Relaxed surfaces of Dy3NTe3 (P21/c)

Miller indices refer to the conventional cell with roughly a = 8.1 Å, b = 12.0 Å, c = 8.6 Å, beta = 108.9°. A slab's termination, or an adsorbate's site, needn't be the most stable one. Unless it was free, the lattice is the bulk crystal's, which may come from another functional.

A (11-1) slab (24 Dy, 8 N and 24 Te atoms), relaxed in r2SCAN+rVV10 with the first 18 atoms held:
56
Lattice="9.6954 0 0 -4.3665 13.7037 0 0 0 26.1102" pbc="T T F"
Dy 5.72 2.441 10.889
Dy 5.042 7.484 11.389
Te 7.398 5.091 11.555
Dy 2.377 1.11 11.661
Te 1.004 7.292 11.823
Te 8.035 0.835 12.048
Dy -2.373 10.311 12.008
Te 0.595 11.515 12.307
Te 4.299 10.345 12.548
Te 1.03 3.359 13.562
Te 4.734 2.188 13.804
Dy 7.702 3.392 14.102
Te -2.706 12.869 14.062
Te 4.325 6.412 14.287
Dy 2.952 12.594 14.449
Te -2.069 8.612 14.555
Dy 0.287 6.22 14.721
Dy -0.391 11.263 15.221
Te 6.217 7.052 7.371
Te 0.894 5.069 7.773
Te 6.512 1.766 8.083
Dy 3.412 6.734 8.337
Te -0.016 9.814 8.376
Te 3.373 11.843 8.634
Dy 2.914 2.506 8.764
Dy 5.584 9.597 8.922
Dy 9.165 0.807 9.384
Dy 0.522 12.969 9.527
Dy -1.366 7.488 9.669
N 3.889 8.329 9.671
Te -2.605 12.41 9.658
N 1.169 2.177 10.011
N 4.013 1.217 10.225
Dy 2.224 9.616 10.367
Te 3.733 4.736 10.582
N 6.764 8.708 10.621
Dy 0.618 4.263 10.686
Dy 4.711 9.441 15.425
N -1.435 4.995 15.49
Te 1.596 8.968 15.528
Dy 3.105 4.088 15.743
N 1.316 12.487 15.885
N 4.16 11.527 16.099
N 1.44 5.375 16.439
Dy 6.695 6.216 16.441
Te 7.934 1.294 16.452
Dy 4.807 0.735 16.583
Dy -3.836 12.896 16.727
Dy -0.255 4.107 17.189
Dy 2.414 11.198 17.347
Te 1.956 1.86 17.476
Te 5.345 3.89 17.734
Dy 1.917 6.969 17.773
Te -1.183 11.937 18.027
Te 4.435 8.635 18.337
Te -0.888 6.651 18.739

A (110) slab (24 Dy, 8 N and 24 Te atoms), relaxed in r2SCAN+rVV10:
56
Lattice="8.6237 0 0 2.6324 14.1396 0 0 0 27.2503" pbc="T T F"
Dy 2.721 0.72 7.922
Te 5.842 4.125 8.202
Te 9.609 11.432 8.495
Te 5.466 12.042 8.647
Te 1.657 5.174 8.687
Te 8.71 1.277 8.797
Dy 9.711 8.237 8.763
Dy 4.265 6.742 9.033
N 3.13 8.534 8.99
Te 6.731 8.322 9.119
N 3.857 1.101 9.623
Dy 5.966 0.153 9.859
Dy 3.423 10.324 10.067
Dy 3.862 3.26 10.244
Dy 8.051 3.995 10.447
Dy 7.601 10.988 10.705
Dy 5.51 13.946 11.268
N 7.58 13.071 11.41
Te 9.674 8.82 11.813
Te 4.324 5.929 11.912
Dy 6.999 7.296 11.992
Te 2.583 12.894 11.988
Te 6.071 2.265 12.081
Te 1.617 2.624 12.215
N 8.048 5.378 12.227
Te 5.376 10.065 12.628
Dy 1.462 5.626 13.162
Dy 8.574 13.579 13.299
Dy 2.682 10.59 13.952
Dy 7.162 4.405 14.088
Te 5.88 14.105 14.623
N 9.199 4.652 15.023
Te 7.007 7.406 15.035
Te 2.553 7.765 15.169
Dy 1.624 2.734 15.258
Te 4.299 4.101 15.338
Te 8.674 11.276 15.263
Te 7.574 1.21 15.438
N 3.676 11.099 15.84
Dy 5.746 10.224 15.983
Dy 3.655 13.182 16.545
Dy 9.196 6.036 16.803
Dy 4.762 6.77 17.007
Dy 7.833 13.846 17.183
Dy 2.657 9.877 17.392
N 4.766 8.929 17.628
Te 1.893 1.708 18.131
Dy 4.359 3.288 18.217
N 5.494 1.497 18.261
Dy 7.537 1.793 18.487
Te 8.538 8.754 18.453
Te 6.967 4.856 18.563
Te 5.79 12.128 18.604
Te 10.271 12.738 18.756
Te 2.782 5.905 19.049
Dy 5.903 9.31 19.329

A (100) slab (24 Dy, 8 N and 24 Te atoms), relaxed in r2SCAN+rVV10:
56
Lattice="8.6237 0 0 0 11.9089 0 0 0 29.872" pbc="T T F"
Te 1.135 1.405 7.538
Te 5.447 4.549 7.538
Te 1.024 8.072 7.799
Te 5.336 9.791 7.799
Dy 6.947 7.104 8.51
Dy 2.635 10.76 8.51
Dy 3.636 2.344 8.956
Dy 7.948 3.611 8.956
N 3.674 0.333 9.852
N 7.986 5.621 9.852
Dy 1.368 6.398 10.356
Dy 5.68 11.466 10.356
Te 6.096 2.587 11.019
Te 1.785 3.368 11.019
Te 6.934 8.661 11.162
Te 2.622 9.203 11.162
Dy 2.876 0.326 11.942
Dy 7.188 5.629 11.942
N 0.584 6.395 12.502
N 4.895 11.469 12.502
Te 4.344 6.199 13.216
Dy 0.56 8.448 13.243
Dy 4.871 9.415 13.243
Te 0.033 11.665 13.216
Dy 5.998 1.036 13.684
Dy 1.686 4.918 13.684
Te 3.317 2.312 14.498
Te 7.629 3.643 14.498
Te 6.986 8.266 15.374
Te 2.674 9.597 15.374
Dy 4.305 6.991 16.188
Dy 8.617 10.873 16.188
Dy 1.12 2.494 16.629
Dy 5.432 3.461 16.629
Te 5.959 0.244 16.656
Te 1.647 5.71 16.656
N 1.096 0.44 17.37
N 5.408 5.514 17.37
Dy 7.427 6.28 17.93
Dy 3.115 11.583 17.93
Te 3.369 2.706 18.71
Te 7.681 3.248 18.71
Te 4.207 8.541 18.853
Te 8.518 9.322 18.853
Dy 0.312 0.443 19.516
Dy 4.623 5.511 19.516
N 6.629 6.288 20.02
N 2.317 11.576 20.02
Dy 6.667 8.298 20.916
Dy 2.356 9.565 20.916
Dy 3.356 1.149 21.362
Dy 7.668 4.805 21.362
Te 0.655 2.117 22.073
Te 4.967 3.837 22.073
Te 0.544 7.36 22.334
Te 4.856 10.504 22.334

A (011) slab (24 Dy, 8 N and 24 Te atoms), relaxed in r2SCAN+rVV10:
56
Lattice="8.0645 0 0 -2.8149 14.4314 0 0 0 29.6891" pbc="T T F"
Te 5.522 9.036 8.196
Te -0.442 13.097 8.403
Te 3.825 3.629 8.674
Dy 5.009 11.817 8.867
Dy 5.672 6.158 9.367
Te 3.22 13.973 10.005
Te 2.975 7.175 10.204
Dy 6.12 2.697 10.251
N 7.02 4.693 10.459
Dy 1.245 4.629 10.552
Dy 3.18 0.298 10.802
Dy -0.282 11.203 10.804
N 5.563 11.364 10.881
Te -0.665 7.98 11.299
Dy 4.777 9.393 11.546
Te 0.678 1.806 11.63
N -0.328 13.084 12.013
Dy 5.436 13.123 12.242
Te 4.487 2.865 12.693
N 1.033 5.131 12.679
Dy 6.851 5.237 12.717
Te 2.132 10.361 12.835
Dy 1.8 7.193 12.976
Dy 1.746 3.547 14.009
Te 4.637 7.037 13.981
Dy 0.489 12.684 14.013
Te -1.912 10.723 14.198
Te 3.312 13.837 14.448
Te 1.938 0.595 15.241
Te 7.162 3.708 15.491
Dy 4.761 1.747 15.676
Te 0.612 7.395 15.708
Dy 3.504 10.884 15.68
Dy 3.45 7.238 16.714
Te 3.118 4.071 16.854
Dy -1.601 9.195 16.972
N 4.216 9.301 17.01
Te 0.762 11.567 16.996
Dy -0.186 1.308 17.447
N 5.577 1.348 17.676
Dy 0.473 5.038 18.143
Te 4.572 12.625 18.059
Te 5.915 6.452 18.39
N -0.313 3.068 18.808
Dy 5.532 3.229 18.885
Dy 2.07 14.134 18.887
Dy 4.005 9.803 19.137
N -1.77 9.738 19.23
Dy -0.871 11.734 19.438
Te 2.275 7.257 19.485
Te 2.029 0.458 19.684
Dy -0.422 8.274 20.322
Dy 0.24 2.614 20.822
Te 1.424 10.802 21.015
Te 5.692 1.335 21.286
Te -0.273 5.395 21.493

A (010) slab (12 Dy, 4 N and 12 Te atoms), relaxed in r2SCAN+rVV10 with the first 8 atoms held:
28
Lattice="8.0645 0 0 -2.8149 8.1513 0 0 0 26.8643" pbc="T T F"
Dy 3.343 5.745 11.504
Te 1.642 8.013 12.727
Dy 1.725 1.26 12.943
Te 5.719 6.625 13.24
Te 7.126 2.549 13.624
Dy 0.318 5.335 13.921
Te 3.05 3.937 14.137
Dy 4.751 1.669 15.36
Te -0.34 1.352 7.602
Dy 3.523 6.944 8.245
Te 0.749 7.968 8.296
Dy 2.042 2.218 9.264
Te 4.635 4.045 9.293
N 4.198 7.311 10.193
Dy -1.55 7.026 10.253
Dy 6.978 1.321 10.618
Te 0.583 4.602 10.668
N 1.165 1.021 10.864
N -0.242 5.097 16.001
Te 1.99 0.526 16.196
Dy 5.571 5.397 16.246
Dy -0.143 2.95 16.611
N 5.606 3.236 16.672
Dy 0.634 6.293 17.6
Te 3.227 8.121 17.571
Dy 4.931 2.869 18.62
Te 2.157 3.892 18.568
Te -1.747 5.427 19.262

A (30-2) slab (48 Dy, 16 N and 48 Te atoms), relaxed in r2SCAN+rVV10 with the first 56 atoms held:
112
Lattice="11.9089 0 0 0 25.6328 0 0 0 24.2012" pbc="T T F"
N 11.495 11.539 10.235
N 6.369 24.356 10.235
Te 8.739 1.316 10.441
Te 5.727 4.727 10.419
Te 3.682 8.137 10.371
Te 9.124 14.132 10.441
Te 0.227 17.543 10.419
Te 2.272 20.953 10.371
Dy 11.634 2.758 10.605
Dy 1.049 9.949 10.633
Dy 6.229 15.575 10.605
Dy 4.905 22.766 10.633
Dy 2.488 5.185 10.832
Dy 9.421 11.097 10.804
Dy 3.466 18.002 10.832
Dy 8.443 23.914 10.804
Dy 5.679 0.708 11.031
Dy 10.859 6.334 11.003
Dy 0.275 13.524 11.031
Dy 7.004 19.15 11.003
Te 2.785 2.15 11.195
Te 6.182 11.556 11.218
Te 3.17 14.967 11.195
Te 11.682 24.372 11.218
Te 8.226 8.146 11.265
Te 9.637 20.962 11.265
N 0.414 4.743 11.402
N 5.54 17.56 11.402
N 11.495 2.189 12.799
N 6.369 15.006 12.799
Te 2.272 11.603 12.936
Te 3.682 24.42 12.936
Te 9.124 4.782 13.006
Te 0.227 8.193 12.983
Te 8.739 17.599 13.006
Te 5.727 21.01 12.983
Dy 1.049 0.599 13.198
Dy 6.229 6.225 13.17
Dy 4.905 13.415 13.198
Dy 11.634 19.041 13.17
Dy 9.421 1.747 13.369
Dy 3.466 8.652 13.397
Dy 8.443 14.564 13.369
Dy 2.488 21.468 13.397
Dy 0.275 4.174 13.596
Dy 7.004 9.8 13.568
Dy 5.679 16.991 13.596
Dy 10.859 22.616 13.568
Te 6.182 2.206 13.782
Te 3.17 5.617 13.76
Te 9.637 11.612 13.83
Te 11.682 15.022 13.782
Te 2.785 18.433 13.76
Te 8.226 24.428 13.83
N 5.54 8.21 13.967
N 0.414 21.026 13.967
Te 3.973 4.156 7.09
Te 1.982 16.973 7.09
Te 8.338 5.446 7.644
Te 9.525 18.262 7.644
Te 8.774 11.314 7.695
Te 9.09 24.13 7.695
Te 0.259 1.264 7.955
N 6.399 8.69 7.974
Te 2.664 11.182 8
Te 5.695 14.08 7.955
N 11.464 21.506 7.974
Te 3.291 23.998 8
Dy 11.721 11.985 8.139
Dy 6.143 24.802 8.139
Dy 5.478 6.773 8.241
Dy 8.504 8.352 8.157
Dy 0.477 19.59 8.241
Dy 9.359 21.168 8.157
Dy 3.239 1.473 8.297
Dy 6.565 3.005 8.308
Dy 2.715 14.289 8.297
Dy 11.299 15.821 8.308
Dy 5.747 10.7 8.358
Dy 0.207 23.516 8.358
Te 11.673 8.005 8.693
Te 6.191 20.821 8.693
N 5.472 1.154 8.787
N 0.482 13.97 8.787
N 6.437 5.779 15.414
N 11.427 18.595 15.414
Te 5.718 11.744 15.509
Te 0.236 24.56 15.509
Dy 11.702 9.049 15.843
Dy 6.162 21.866 15.843
Dy 5.344 3.927 15.893
Dy 8.67 5.46 15.905
Dy 0.61 16.744 15.893
Dy 9.194 18.276 15.905
Dy 6.431 0.159 15.961
Dy 2.55 11.397 16.044
Dy 11.432 12.976 15.961
Dy 3.405 24.213 16.044
Dy 5.766 7.764 16.063
Dy 0.188 20.58 16.063
Te 11.65 5.669 16.246
Te 8.618 8.567 16.201
N 0.444 11.059 16.227
Te 6.214 18.485 16.246
Te 9.245 21.384 16.201
N 5.51 23.876 16.227
Te 2.819 8.435 16.507
Te 3.135 21.252 16.507
Te 3.57 1.487 16.557
Te 2.384 14.303 16.557
Te 7.936 2.776 17.112
Te 9.927 15.593 17.112

A (011) slab (24 Dy, 8 N and 24 Te atoms), relaxed in r2SCAN+rVV10:
56
Lattice="8.0645 0 0 -2.8149 14.4314 0 0 0 27.897" pbc="T T F"
Te -0.54 13.138 7.322
Te 3.892 3.239 7.824
Dy 4.808 11.99 8.012
Te 2.647 10.082 8.06
Dy 5.766 5.706 8.424
Te 3.282 6.776 9.449
Te 3.158 13.938 9.386
Dy 6.123 2.487 9.632
N 7.031 4.511 9.645
Dy 3.084 0.311 9.697
Dy -0.094 11.232 9.712
Dy 1.26 4.458 9.755
N 5.679 11.316 9.848
Te -0.735 7.933 9.966
Dy 4.666 9.48 10.528
Te 0.705 1.725 10.877
N -0.267 13.082 10.999
Dy -2.515 13.012 11.338
N 0.97 5.132 11.803
Dy 6.785 5.273 11.833
Te 4.418 2.927 11.93
Dy 1.778 7.185 12.032
Te 2.083 10.302 12.005
Dy 0.563 12.743 13.011
Te 4.628 7.133 13.117
Dy 1.667 3.574 13.225
Te -1.829 10.681 13.245
Te 3.361 13.861 13.55
Te 1.889 0.57 14.347
Te 7.079 3.75 14.652
Dy 3.583 10.858 14.672
Te 0.621 7.298 14.78
Dy 4.687 1.688 14.886
Te 3.167 4.13 15.892
Dy 3.471 7.246 15.865
Te 0.832 11.504 15.967
Dy -1.535 9.158 16.064
N 4.279 9.299 16.094
Dy 7.764 1.42 16.559
N 5.517 1.349 16.898
Te 4.545 12.706 17.02
Dy 0.584 4.951 17.369
Te 5.984 6.498 17.931
N -0.43 3.115 18.049
Dy 3.99 9.973 18.142
Dy 5.344 3.199 18.185
Dy 2.166 14.12 18.2
N -1.781 9.92 18.252
Dy -0.874 11.944 18.265
Te 1.968 7.656 18.448
Te 2.091 0.493 18.511
Dy -0.516 8.725 19.473
Te 2.602 4.349 19.837
Dy 0.442 2.442 19.885
Te 1.357 11.193 20.073
Te 5.789 1.294 20.575

A (11-1) slab (36 Dy, 12 N and 36 Te atoms), relaxed in r2SCAN+rVV10 with the first 32 atoms held:
84
Lattice="9.6954 0 0 -4.3665 13.7037 0 0 0 32.0023" pbc="T T F"
Te 0.595 11.515 12.307
Te 4.299 10.345 12.548
Te 1.03 3.359 13.562
Te 4.734 2.188 13.804
Dy 7.702 3.392 14.102
Te -2.706 12.869 14.062
Te 4.325 6.412 14.287
Dy 2.952 12.594 14.449
Te -2.069 8.612 14.555
Dy 0.287 6.22 14.721
Dy -0.391 11.263 15.221
Dy 4.658 9.484 15.438
N -1.416 4.981 15.504
Dy 3.055 4.114 15.743
Te 1.635 9.002 15.684
N 1.248 12.552 15.914
N 4.081 11.5 16.088
Te 8.06 1.347 16.318
Dy 6.64 6.235 16.26
N 1.416 5.368 16.498
Dy 5.038 0.865 16.564
Dy -3.976 12.79 16.781
Dy -0.287 4.129 17.281
Te 2.069 1.737 17.447
Dy 2.377 11.459 17.553
Te 5.37 3.937 17.715
Dy 1.993 6.957 17.9
Te -1.661 11.184 17.94
Te 4.962 8.161 18.199
Te -1.03 6.991 18.44
Te 5.396 0.004 19.454
Te 4.734 12.537 19.696
Te 6.03 7.091 7.276
Te 0.749 5.123 7.79
Te 6.311 1.698 8.086
Dy 3.303 6.701 8.425
Te -0.102 9.82 8.448
Te 3.247 11.803 8.673
Dy 2.855 2.444 8.801
Dy 5.454 9.555 8.952
Dy 9.024 0.785 9.361
Dy -1.476 7.402 9.515
Dy 0.382 12.92 9.538
Te -2.738 12.369 9.631
N 3.821 8.269 9.78
N 1.035 2.141 9.971
N 3.864 1.159 10.294
Dy 2.157 9.565 10.451
Te 3.641 4.703 10.627
N 6.72 8.636 10.572
Dy 0.527 4.227 10.66
Dy 5.614 2.376 10.93
Te 7.316 4.973 11.404
Dy 5.064 7.469 11.481
Dy 2.138 1.029 11.659
Te 0.704 7.267 11.75
Dy -2.27 10.222 11.891
Te 8.027 0.828 12.089
Te 1.668 9.521 19.913
Dy 2.27 0.127 20.112
Te -0.704 3.082 20.252
Dy -2.138 9.32 20.344
Dy 4.631 2.88 20.521
Te 2.38 5.376 20.599
Dy 4.081 7.973 21.072
Dy -0.527 6.122 21.342
N 2.975 1.713 21.43
Te 6.054 5.647 21.376
Dy 7.538 0.785 21.551
N 5.832 9.19 21.708
N -1.035 8.208 22.031
N 5.874 2.08 22.222
Te -1.628 11.684 22.371
Dy 1.476 2.947 22.487
Dy 4.947 11.133 22.464
Dy 0.672 9.564 22.641
Dy 4.241 0.794 23.05
Dy 6.841 7.905 23.201
Te 2.082 12.25 23.329
Te 0.102 0.53 23.554
Dy 6.393 3.649 23.577
Te 3.384 8.651 23.916
Te -0.749 5.226 24.212
Te 3.665 3.258 24.726
